Relaxed surfaces of Ni4B3 (C2/c)

Miller indices refer to the conventional cell with roughly a = 6.4 Å, b = 4.8 Å, c = 7.8 Å, beta = 103.3°. A slab's termination, or an adsorbate's site, needn't be the most stable one. Unless it was free, the lattice is the bulk crystal's, which may come from another functional.

A (11-1) slab with H added as an adsorbate (24 B, 1 H and 32 Ni atoms), relaxed in r2SCAN with the first 28 atoms held:
57
Lattice="7.9559 0 0 0.2377 8.1598 0 0 0 20.057" pbc="T T F"
Ni 1.926 3.159 5.848
Ni 5.903 3.159 5.848
Ni 3.925 1.61 6.032
Ni 7.903 1.61 6.032
Ni 2.042 5.711 6.018
Ni 6.02 5.711 6.018
B 3.99 6.315 6.229
B 7.968 6.315 6.229
B 1.976 1.252 6.374
B 5.954 1.252 6.374
B 3.159 7.876 6.386
B 7.137 7.876 6.386
Ni 3.978 4.375 6.829
Ni 7.956 4.375 6.829
Ni 1.167 7.801 6.944
Ni 5.145 7.801 6.944
B 3 2.662 7.422
B 6.978 2.662 7.422
B 2.007 4.253 7.544
B 5.985 4.253 7.544
B 1.068 5.912 7.746
B 5.046 5.912 7.746
Ni 0.988 2.355 8.137
Ni 4.966 2.355 8.137
Ni 3.066 6.431 8.124
Ni 7.044 6.431 8.124
Ni 2.942 0.768 8.251
Ni 6.92 0.768 8.251
Ni 0.943 4.668 9.305
Ni 4.935 4.665 9.301
Ni 2.904 3.092 9.415
Ni 1.073 7.159 9.427
Ni 6.876 3.04 9.453
Ni 5.063 7.17 9.455
B 3.077 7.671 9.815
B 7.048 7.674 9.808
B 1.891 1.176 10.009
B 5.854 1.161 9.985
B 0.895 2.777 10.134
B 4.876 2.774 10.148
Ni 2.968 5.779 10.603
Ni 6.921 5.807 10.63
Ni 7.891 1.045 10.704
Ni 3.88 1.053 10.714
B 5.884 4.144 11.153
B 1.918 4.18 11.18
B 0.971 5.718 11.171
B 4.95 5.693 11.195
B 4.126 7.258 11.338
B 8.097 7.271 11.321
Ni 3.932 3.811 11.533
Ni 7.926 3.836 11.52
Ni 2.094 7.87 11.531
Ni 6.066 7.906 11.59
Ni 5.956 2.223 11.746
Ni 1.962 2.27 11.701
H 5.787 0.896 12.69

A (11-1) slab with H added as an adsorbate (24 B, 1 H and 32 Ni atoms), relaxed in r2SCAN with the first 28 atoms held:
57
Lattice="7.9559 0 0 0.2377 8.1598 0 0 0 20.057" pbc="T T F"
Ni 1.926 3.159 5.848
Ni 5.903 3.159 5.848
Ni 3.925 1.61 6.032
Ni 7.903 1.61 6.032
Ni 2.042 5.711 6.018
Ni 6.02 5.711 6.018
B 3.99 6.315 6.229
B 7.968 6.315 6.229
B 1.976 1.252 6.374
B 5.954 1.252 6.374
B 3.159 7.876 6.386
B 7.137 7.876 6.386
Ni 3.978 4.375 6.829
Ni 7.956 4.375 6.829
Ni 1.167 7.801 6.944
Ni 5.145 7.801 6.944
B 3 2.662 7.422
B 6.978 2.662 7.422
B 2.007 4.253 7.544
B 5.985 4.253 7.544
B 1.068 5.912 7.746
B 5.046 5.912 7.746
Ni 0.988 2.355 8.137
Ni 4.966 2.355 8.137
Ni 3.066 6.431 8.124
Ni 7.044 6.431 8.124
Ni 2.942 0.768 8.251
Ni 6.92 0.768 8.251
Ni 0.953 4.664 9.303
Ni 4.955 4.659 9.305
Ni 2.91 3.088 9.416
Ni 6.896 3.069 9.423
Ni 1.081 7.167 9.438
Ni 5.032 7.135 9.462
B 3.073 7.67 9.828
B 7.046 7.67 9.81
B 1.891 1.165 10.001
B 5.876 1.164 10.012
B 0.902 2.769 10.135
B 4.884 2.774 10.135
Ni 2.975 5.749 10.525
Ni 6.952 5.779 10.602
Ni 7.892 1.034 10.722
Ni 3.911 1.059 10.665
B 1.923 4.177 11.184
B 5.904 4.172 11.19
B 0.99 5.712 11.189
B 4.955 5.713 11.164
B 8.097 7.256 11.353
Ni 3.957 3.818 11.524
Ni 7.93 3.817 11.534
B 4.079 7.237 11.465
Ni 6.081 7.878 11.532
Ni 2.079 7.842 11.582
Ni 1.969 2.259 11.7
Ni 5.957 2.261 11.703
H 3.432 7.523 12.559

A (11-1) slab with CO added as an adsorbate (24 B, 1 C, 32 Ni and 1 O atoms), relaxed in r2SCAN with the first 28 atoms held:
58
Lattice="7.9559 0 0 0.2377 8.1598 0 0 0 20.057" pbc="T T F"
Ni 1.926 3.159 5.848
Ni 5.903 3.159 5.848
Ni 3.925 1.61 6.032
Ni 7.903 1.61 6.032
Ni 2.042 5.711 6.018
Ni 6.02 5.711 6.018
B 3.99 6.315 6.229
B 7.968 6.315 6.229
B 1.976 1.252 6.374
B 5.954 1.252 6.374
B 3.159 7.876 6.386
B 7.137 7.876 6.386
Ni 3.978 4.375 6.829
Ni 7.956 4.375 6.829
Ni 1.167 7.801 6.944
Ni 5.145 7.801 6.944
B 3 2.662 7.422
B 6.978 2.662 7.422
B 2.007 4.253 7.544
B 5.985 4.253 7.544
B 1.068 5.912 7.746
B 5.046 5.912 7.746
Ni 0.988 2.355 8.137
Ni 4.966 2.355 8.137
Ni 3.066 6.431 8.124
Ni 7.044 6.431 8.124
Ni 2.942 0.768 8.251
Ni 6.92 0.768 8.251
Ni 0.955 4.657 9.294
Ni 4.93 4.664 9.303
Ni 6.89 3.079 9.421
Ni 1.071 7.15 9.436
Ni 5.047 7.155 9.436
Ni 2.909 3.036 9.465
B 3.065 7.68 9.81
B 7.049 7.674 9.808
B 1.897 1.188 10.029
B 5.873 1.176 10.012
B 4.882 2.769 10.138
B 0.933 2.754 10.159
Ni 2.973 5.789 10.614
Ni 6.954 5.784 10.607
Ni 3.911 1.042 10.718
Ni 7.876 1.05 10.709
B 1.925 4.156 11.117
B 5.91 4.174 11.171
B 0.989 5.716 11.156
B 4.96 5.709 11.175
B 4.13 7.268 11.33
B 8.104 7.274 11.331
Ni 3.97 3.821 11.545
Ni 7.937 3.827 11.528
Ni 2.103 7.876 11.545
Ni 6.082 7.872 11.538
Ni 5.966 2.268 11.703
Ni 1.979 2.253 11.841
C 2.342 2.082 13.556
O 2.578 1.965 14.669

A (11-1) slab with CO added as an adsorbate (24 B, 1 C, 32 Ni and 1 O atoms), relaxed in r2SCAN with the first 28 atoms held:
58
Lattice="7.9559 0 0 0.2377 8.1598 0 0 0 20.057" pbc="T T F"
Ni 1.926 3.159 5.848
Ni 5.903 3.159 5.848
Ni 3.925 1.61 6.032
Ni 7.903 1.61 6.032
Ni 2.042 5.711 6.018
Ni 6.02 5.711 6.018
B 3.99 6.315 6.229
B 7.968 6.315 6.229
B 1.976 1.252 6.374
B 5.954 1.252 6.374
B 3.159 7.876 6.386
B 7.137 7.876 6.386
Ni 3.978 4.375 6.829
Ni 7.956 4.375 6.829
Ni 1.167 7.801 6.944
Ni 5.145 7.801 6.944
B 3 2.662 7.422
B 6.978 2.662 7.422
B 2.007 4.253 7.544
B 5.985 4.253 7.544
B 1.068 5.912 7.746
B 5.046 5.912 7.746
Ni 0.988 2.355 8.137
Ni 4.966 2.355 8.137
Ni 3.066 6.431 8.124
Ni 7.044 6.431 8.124
Ni 2.942 0.768 8.251
Ni 6.92 0.768 8.251
Ni 0.966 4.666 9.308
Ni 4.914 4.671 9.31
Ni 6.88 3.099 9.411
Ni 5.051 7.158 9.424
Ni 2.899 3.036 9.455
Ni 1.093 7.176 9.478
B 3.066 7.675 9.816
B 7.054 7.664 9.814
B 1.865 1.158 9.959
B 5.864 1.174 9.998
B 0.892 2.765 10.14
B 4.875 2.781 10.133
Ni 2.939 5.801 10.644
Ni 6.948 5.772 10.614
Ni 3.915 1.046 10.688
Ni 7.847 1.056 10.696
B 1.908 4.123 11.162
B 5.893 4.171 11.18
B 0.966 5.678 11.205
B 4.946 5.71 11.176
B 4.124 7.265 11.305
B 8.099 7.252 11.352
Ni 3.943 3.815 11.531
Ni 7.911 3.789 11.536
Ni 6.072 7.868 11.529
Ni 2.074 7.915 11.645
Ni 5.935 2.26 11.7
Ni 1.957 2.196 11.776
C 1.827 0.771 13.175
O 1.78 0.922 14.321

A (11-1) slab with CO added as an adsorbate (24 B, 1 C, 32 Ni and 1 O atoms), relaxed in r2SCAN with the first 28 atoms held:
58
Lattice="7.9559 0 0 0.2377 8.1598 0 0 0 20.057" pbc="T T F"
Ni 1.926 3.159 5.848
Ni 5.903 3.159 5.848
Ni 3.925 1.61 6.032
Ni 7.903 1.61 6.032
Ni 2.042 5.711 6.018
Ni 6.02 5.711 6.018
B 3.99 6.315 6.229
B 7.968 6.315 6.229
B 1.976 1.252 6.374
B 5.954 1.252 6.374
B 3.159 7.876 6.386
B 7.137 7.876 6.386
Ni 3.978 4.375 6.829
Ni 7.956 4.375 6.829
Ni 1.167 7.801 6.944
Ni 5.145 7.801 6.944
B 3 2.662 7.422
B 6.978 2.662 7.422
B 2.007 4.253 7.544
B 5.985 4.253 7.544
B 1.068 5.912 7.746
B 5.046 5.912 7.746
Ni 0.988 2.355 8.137
Ni 4.966 2.355 8.137
Ni 3.066 6.431 8.124
Ni 7.044 6.431 8.124
Ni 2.942 0.768 8.251
Ni 6.92 0.768 8.251
Ni 0.956 4.659 9.317
Ni 4.934 4.654 9.301
Ni 6.898 3.078 9.423
Ni 1.072 7.16 9.431
Ni 5.042 7.164 9.431
Ni 2.902 3.036 9.461
B 3.079 7.683 9.815
B 7.045 7.671 9.808
B 1.908 1.153 10.036
B 5.871 1.168 10.033
B 0.916 2.764 10.068
B 4.9 2.759 10.153
Ni 2.996 5.775 10.591
Ni 6.959 5.76 10.588
Ni 7.879 1.033 10.769
Ni 3.897 1.076 10.786
B 1.949 4.178 11.15
B 5.893 4.169 11.165
B 1.005 5.726 11.173
B 4.966 5.708 11.171
B 8.098 7.236 11.322
B 4.127 7.264 11.337
Ni 3.955 3.789 11.538
Ni 2.11 7.836 11.545
Ni 6.071 7.844 11.536
Ni 7.947 3.819 11.577
Ni 1.83 2.273 11.771
Ni 6.024 2.263 11.769
C 7.934 2.266 12.682
O 7.807 1.889 13.8

A (11-1) slab (24 B and 32 Ni atoms), relaxed in HSE06+D4 with the first 28 atoms held:
56
Lattice="7.9559 0 0 0.2377 8.1598 0 0 0 20.057" pbc="T T F"
Ni 1.926 3.159 5.848
Ni 5.903 3.159 5.848
Ni 3.925 1.61 6.032
Ni 7.903 1.61 6.032
Ni 2.042 5.711 6.018
Ni 6.02 5.711 6.018
B 3.99 6.315 6.229
B 7.968 6.315 6.229
B 1.976 1.252 6.374
B 5.954 1.252 6.374
B 3.159 7.876 6.386
B 7.137 7.876 6.386
Ni 3.978 4.375 6.829
Ni 7.956 4.375 6.829
Ni 1.167 7.801 6.944
Ni 5.145 7.801 6.944
B 3 2.662 7.422
B 6.978 2.662 7.422
B 2.007 4.253 7.544
B 5.985 4.253 7.544
B 1.068 5.912 7.746
B 5.046 5.912 7.746
Ni 0.988 2.355 8.137
Ni 4.966 2.355 8.137
Ni 3.066 6.431 8.124
Ni 7.044 6.431 8.124
Ni 2.942 0.768 8.251
Ni 6.92 0.768 8.251
Ni 0.953 4.679 9.267
Ni 4.931 4.679 9.267
Ni 2.919 3.109 9.378
Ni 6.897 3.109 9.378
Ni 1.08 7.186 9.382
Ni 5.058 7.186 9.382
B 3.062 7.682 9.779
B 7.04 7.682 9.779
B 1.892 1.212 9.968
B 5.87 1.212 9.968
B 0.902 2.789 10.102
B 4.88 2.789 10.102
Ni 3.908 1.07 10.641
Ni 7.886 1.07 10.641
Ni 2.983 5.808 10.593
Ni 6.961 5.808 10.593
B 1.934 4.188 11.072
B 5.912 4.188 11.072
B 0.999 5.74 11.08
B 4.977 5.74 11.08
B 4.146 7.303 11.223
B 8.124 7.303 11.223
Ni 3.971 3.853 11.477
Ni 7.949 3.853 11.477
Ni 2.096 7.888 11.49
Ni 6.074 7.888 11.49
Ni 1.987 2.296 11.658
Ni 5.965 2.296 11.658

A (11-1) slab with H added as an adsorbate (24 B, 1 H and 32 Ni atoms), relaxed in HSE06+D4 with the first 28 atoms held:
57
Lattice="7.9559 0 0 0.2377 8.1598 0 0 0 20.057" pbc="T T F"
Ni 1.926 3.159 5.848
Ni 5.903 3.159 5.848
Ni 3.925 1.61 6.032
Ni 7.903 1.61 6.032
Ni 2.042 5.711 6.018
Ni 6.02 5.711 6.018
B 3.99 6.315 6.229
B 7.968 6.315 6.229
B 1.976 1.252 6.374
B 5.954 1.252 6.374
B 3.159 7.876 6.386
B 7.137 7.876 6.386
Ni 3.978 4.375 6.829
Ni 7.956 4.375 6.829
Ni 1.167 7.801 6.944
Ni 5.145 7.801 6.944
B 3 2.662 7.422
B 6.978 2.662 7.422
B 2.007 4.253 7.544
B 5.985 4.253 7.544
B 1.068 5.912 7.746
B 5.046 5.912 7.746
Ni 0.988 2.355 8.137
Ni 4.966 2.355 8.137
Ni 3.066 6.431 8.124
Ni 7.044 6.431 8.124
Ni 2.942 0.768 8.251
Ni 6.92 0.768 8.251
Ni 0.927 4.683 9.265
Ni 4.916 4.683 9.256
Ni 2.907 3.105 9.382
Ni 6.875 3.083 9.394
Ni 1.075 7.193 9.374
Ni 5.058 7.206 9.385
B 3.062 7.68 9.786
B 7.036 7.682 9.78
B 5.862 1.204 9.907
B 1.891 1.208 9.976
B 0.886 2.792 10.098
B 4.861 2.806 10.096
Ni 7.882 1.064 10.636
Ni 2.946 5.793 10.582
Ni 6.923 5.837 10.622
Ni 3.906 1.073 10.724
B 5.875 4.185 11.046
B 1.895 4.184 11.073
B 0.969 5.739 11.077
B 4.948 5.715 11.093
B 4.128 7.259 11.209
B 8.114 7.308 11.219
Ni 3.933 3.849 11.477
Ni 7.907 3.858 11.462
Ni 2.086 7.885 11.491
Ni 6.05 7.913 11.527
Ni 1.95 2.294 11.657
Ni 5.947 2.265 11.663
H 4.958 1.077 12.175

A (11-1) slab with H added as an adsorbate (24 B, 1 H and 32 Ni atoms), relaxed in HSE06+D4 with the first 28 atoms held:
57
Lattice="7.9559 0 0 0.2377 8.1598 0 0 0 20.057" pbc="T T F"
Ni 1.926 3.159 5.848
Ni 5.903 3.159 5.848
Ni 3.925 1.61 6.032
Ni 7.903 1.61 6.032
Ni 2.042 5.711 6.018
Ni 6.02 5.711 6.018
B 3.99 6.315 6.229
B 7.968 6.315 6.229
B 1.976 1.252 6.374
B 5.954 1.252 6.374
B 3.159 7.876 6.386
B 7.137 7.876 6.386
Ni 3.978 4.375 6.829
Ni 7.956 4.375 6.829
Ni 1.167 7.801 6.944
Ni 5.145 7.801 6.944
B 3 2.662 7.422
B 6.978 2.662 7.422
B 2.007 4.253 7.544
B 5.985 4.253 7.544
B 1.068 5.912 7.746
B 5.046 5.912 7.746
Ni 0.988 2.355 8.137
Ni 4.966 2.355 8.137
Ni 3.066 6.431 8.124
Ni 7.044 6.431 8.124
Ni 2.942 0.768 8.251
Ni 6.92 0.768 8.251
Ni 0.953 4.677 9.265
Ni 4.952 4.665 9.26
Ni 2.917 3.112 9.378
Ni 6.906 3.102 9.38
Ni 5.04 7.143 9.426
Ni 1.091 7.177 9.393
B 3.071 7.664 9.78
B 7.041 7.673 9.78
B 1.895 1.21 9.949
B 5.879 1.19 9.969
B 0.902 2.792 10.105
B 4.885 2.79 10.108
Ni 2.985 5.764 10.505
Ni 7.909 1.043 10.634
Ni 3.922 1.067 10.59
Ni 6.966 5.794 10.577
B 1.93 4.18 11.081
B 5.919 4.172 11.075
B 1.015 5.727 11.117
B 4.977 5.721 11.058
B 8.126 7.28 11.249
B 4.102 7.267 11.347
Ni 7.94 3.846 11.49
Ni 3.977 3.856 11.479
Ni 2.095 7.859 11.528
Ni 6.092 7.883 11.487
Ni 1.98 2.28 11.651
Ni 5.974 2.279 11.653
H 3.519 7.601 12.445

A (11-1) slab with CO added as an adsorbate (24 B, 1 C, 32 Ni and 1 O atoms), relaxed in HSE06+D4 with the first 28 atoms held:
58
Lattice="7.9559 0 0 0.2377 8.1598 0 0 0 20.057" pbc="T T F"
Ni 1.926 3.159 5.848
Ni 5.903 3.159 5.848
Ni 3.925 1.61 6.032
Ni 7.903 1.61 6.032
Ni 2.042 5.711 6.018
Ni 6.02 5.711 6.018
B 3.99 6.315 6.229
B 7.968 6.315 6.229
B 1.976 1.252 6.374
B 5.954 1.252 6.374
B 3.159 7.876 6.386
B 7.137 7.876 6.386
Ni 3.978 4.375 6.829
Ni 7.956 4.375 6.829
Ni 1.167 7.801 6.944
Ni 5.145 7.801 6.944
B 3 2.662 7.422
B 6.978 2.662 7.422
B 2.007 4.253 7.544
B 5.985 4.253 7.544
B 1.068 5.912 7.746
B 5.046 5.912 7.746
Ni 0.988 2.355 8.137
Ni 4.966 2.355 8.137
Ni 3.066 6.431 8.124
Ni 7.044 6.431 8.124
Ni 2.942 0.768 8.251
Ni 6.92 0.768 8.251
Ni 0.949 4.677 9.261
Ni 4.92 4.682 9.265
Ni 2.915 3.074 9.414
Ni 6.896 3.121 9.373
Ni 1.079 7.177 9.387
Ni 5.056 7.178 9.391
B 3.056 7.682 9.779
B 7.041 7.681 9.781
B 1.894 1.222 9.967
B 5.869 1.207 9.963
B 0.941 2.772 10.117
B 4.879 2.789 10.102
Ni 3.919 1.055 10.639
Ni 7.887 1.07 10.627
Ni 2.984 5.806 10.594
Ni 6.967 5.803 10.586
B 1.938 4.178 11.03
B 5.92 4.185 11.058
B 1.007 5.744 11.068
B 4.981 5.734 11.08
B 4.149 7.294 11.228
B 8.129 7.304 11.228
Ni 3.989 3.853 11.502
Ni 7.96 3.856 11.476
Ni 2.108 7.898 11.496
Ni 6.085 7.881 11.495
Ni 5.98 2.295 11.643
Ni 2.012 2.281 11.763
C 2.487 2.219 13.461
O 2.795 2.175 14.554
